Relaxed surfaces of BaThSr2La2Te6 (P-4m2)

Miller indices refer to the conventional cell with roughly a = 6.6 Å, c = 19.7 Å. A slab's termination, or an adsorbate's site, needn't be the most stable one. Unless it was free, the lattice is the bulk crystal's, which may come from another functional.

A (001) slab with Ba2Te4 beyond the crystal's formula (Ba6La8Sr8Te28Th4), relaxed in r2SCAN+rVV10:
54
Lattice="9.2643 0 0 0 9.2643 0 0 0 35.7942" pbc="T T F"
Ba 4.632 0 7.823
Ba 0 4.632 7.823
Te 6.993 2.271 7.922
Te 2.271 6.993 7.922
Ba 4.632 4.632 7.997
Te 2.239 2.239 8.44
Te 7.026 7.026 8.44
Sr 6.973 2.292 11.176
Sr 2.292 6.973 11.176
Te 0 0 11.445
Te 4.632 0 11.377
Te 0 4.632 11.377
Th 2.293 2.293 11.465
Te 4.632 4.632 11.452
Th 6.971 6.971 11.465
Sr 4.632 0 14.645
Te 2.316 2.316 14.644
Te 6.946 2.318 14.613
Sr 0 4.632 14.645
Te 2.318 6.946 14.613
Te 6.948 6.948 14.644
La 0 0 14.692
La 4.632 4.632 14.705
Te 0 0 17.896
Te 4.632 0 17.897
La 2.316 2.316 17.863
La 6.948 2.316 17.931
Te 0 4.632 17.897
Te 4.632 4.632 17.898
La 2.316 6.948 17.931
La 6.948 6.948 17.863
La 0 0 21.089
Sr 4.632 0 21.149
Sr 0 4.632 21.149
La 4.632 4.632 21.103
Te 2.314 2.314 21.181
Te 6.948 2.316 21.15
Te 2.316 6.948 21.15
Te 6.95 6.95 21.181
Te 0 0 24.342
Th 6.925 2.339 24.329
Te 4.632 4.632 24.349
Th 2.339 6.925 24.329
Te 4.632 0 24.417
Te 0 4.632 24.417
Sr 2.341 2.341 24.618
Sr 6.924 6.924 24.618
Te 6.871 2.394 27.354
Te 2.394 6.871 27.354
Ba 0 0 27.797
Te 2.361 2.361 27.872
Te 6.903 6.903 27.872
Ba 4.632 0 27.971
Ba 0 4.632 27.971

A (001) slab with Ba2Te2 beyond the crystal's formula (Ba4La4Sr4Te14Th2), relaxed in r2SCAN+rVV10:
28
Lattice="6.5509 0 0 0 6.5509 0 0 0 35.7942" pbc="T T F"
Te 3.275 0 7.825
Ba 3.275 3.275 8.048
Ba 0 0 8.082
Te 0 3.275 8.292
Sr 3.275 0 11.321
Te 0 0 11.431
Te 3.275 3.275 11.419
Th 0 3.275 11.521
Te 3.275 0 14.645
La 0 0 14.664
Te 0 3.275 14.667
Sr 3.275 3.275 14.653
Te 0 0 17.897
La 3.275 0 17.938
La 0 3.275 17.856
Te 3.275 3.275 17.897
La 0 0 21.13
Te 3.275 0 21.127
Te 0 3.275 21.149
Sr 3.275 3.275 21.141
Th 3.275 0 24.274
Te 0 0 24.363
Te 3.275 3.275 24.375
Sr 0 3.275 24.473
Te 3.275 0 27.502
Ba 0 0 27.712
Ba 3.275 3.275 27.747
Te 0 3.275 27.969

A (001) slab with La6Sr4Te12 beyond the crystal's formula (Ba4La14Sr12Te36Th4), relaxed in r2SCAN+rVV10:
70
Lattice="9.2643 0 0 0 9.2643 0 0 0 42.0295" pbc="T T F"
Sr 4.632 0 7.86
Te 2.37 2.37 7.933
Te 6.889 2.375 7.95
Sr 0 4.632 7.86
Te 2.375 6.889 7.95
Te 6.894 6.894 7.933
La 4.632 4.632 8.112
Te 0 0 11.086
Te 4.632 0 11.143
La 2.297 2.297 11.141
Te 0 4.632 11.143
La 6.967 6.967 11.141
La 6.972 2.293 11.174
Te 4.632 4.632 11.218
La 2.293 6.972 11.174
La 0 0 14.378
Sr 4.632 0 14.406
Te 2.313 2.313 14.429
Te 6.951 2.313 14.417
Sr 0 4.632 14.406
La 4.632 4.632 14.422
Te 2.313 6.951 14.417
Te 6.952 6.952 14.429
Te 0 0 17.625
Te 4.632 0 17.627
Th 6.951 2.314 17.587
Te 0 4.632 17.627
Te 4.632 4.632 17.64
Th 2.314 6.951 17.587
Sr 2.315 2.315 17.749
Sr 6.95 6.95 17.749
Te 6.948 2.316 20.84
Te 2.316 6.948 20.84
Ba 0 0 21.015
Ba 4.632 0 21.015
Ba 0 4.632 21.015
Ba 4.632 4.632 21.015
Te 2.316 2.316 21.189
Te 6.948 6.948 21.189
Sr 6.95 2.315 24.28
Sr 2.315 6.95 24.28
Te 0 0 24.405
Te 4.632 0 24.402
Th 2.314 2.314 24.442
Te 0 4.632 24.402
Te 4.632 4.632 24.389
Th 6.951 6.951 24.442
Sr 4.632 0 27.623
Te 2.313 2.313 27.612
Te 6.952 2.313 27.6
Sr 0 4.632 27.623
La 4.632 4.632 27.608
Te 2.313 6.952 27.6
Te 6.951 6.951 27.612
La 0 0 27.651
Te 4.632 4.632 30.811
Te 0 0 30.943
Te 4.632 0 30.887
La 2.293 2.293 30.855
La 6.967 2.297 30.889
Te 0 4.632 30.887
La 2.297 6.967 30.889
La 6.972 6.972 30.855
La 4.632 4.632 33.917
Te 2.375 2.375 34.08
Te 6.894 2.37 34.096
Te 2.37 6.894 34.096
Te 6.889 6.889 34.08
Sr 4.632 0 34.169
Sr 0 4.632 34.169

A (001) slab with La8Sr2Te12 beyond the crystal's formula (Ba4La16Sr10Te36Th4), relaxed in r2SCAN+rVV10:
70
Lattice="9.2643 0 0 0 9.2643 0 0 0 42.0295" pbc="T T F"
Sr 4.632 0 7.912
Te 2.321 2.312 7.894
Te 6.948 2.316 7.933
Te 2.316 6.949 7.933
Te 6.944 6.953 7.894
La 0 0 8.112
La 4.632 4.632 8.112
La 2.29 2.342 11.12
Te 0 4.632 11.096
La 6.974 6.922 11.12
Te 0 0 11.196
Te 4.632 0 11.181
La 6.971 2.339 11.169
Te 4.632 4.632 11.196
La 2.294 6.926 11.169
La 0 0 14.376
Sr 4.632 0 14.419
Te 2.318 2.314 14.435
Te 6.948 2.316 14.449
Sr 0 4.632 14.373
La 4.632 4.632 14.376
Te 2.317 6.949 14.449
Te 6.946 6.95 14.435
Te 0 0 17.622
Te 4.632 0 17.634
Th 6.948 2.316 17.637
Te 0 4.632 17.617
Te 4.632 4.632 17.622
Th 2.316 6.949 17.637
Sr 2.315 2.317 17.761
Sr 6.949 6.948 17.761
Te 6.949 2.316 20.874
Te 2.316 6.948 20.874
Ba 0 0 21.015
Ba 4.632 0 21.015
Ba 0 4.632 21.015
Ba 4.632 4.632 21.015
Te 2.316 2.316 21.155
Te 6.949 6.948 21.155
Sr 6.949 2.317 24.269
Sr 2.315 6.948 24.269
Te 0 0 24.407
Te 4.632 0 24.395
Th 2.316 2.316 24.392
Te 0 4.632 24.413
Te 4.632 4.632 24.407
Th 6.948 6.949 24.392
Sr 4.632 0 27.611
Te 2.317 2.316 27.58
Te 6.946 2.314 27.594
Te 6.948 6.949 27.58
Te 2.318 6.95 27.594
La 0 0 27.654
Sr 0 4.632 27.656
La 4.632 4.632 27.654
Te 0 0 30.833
Te 4.632 0 30.848
Te 4.632 4.632 30.833
La 2.294 2.339 30.86
La 6.974 2.342 30.909
Te 0 4.632 30.933
La 2.29 6.922 30.909
La 6.971 6.926 30.86
La 0 0 33.918
La 4.632 4.632 33.918
Sr 4.632 0 34.118
Te 2.316 2.316 34.096
Te 6.944 2.312 34.136
Te 6.948 6.949 34.096
Te 2.321 6.953 34.136
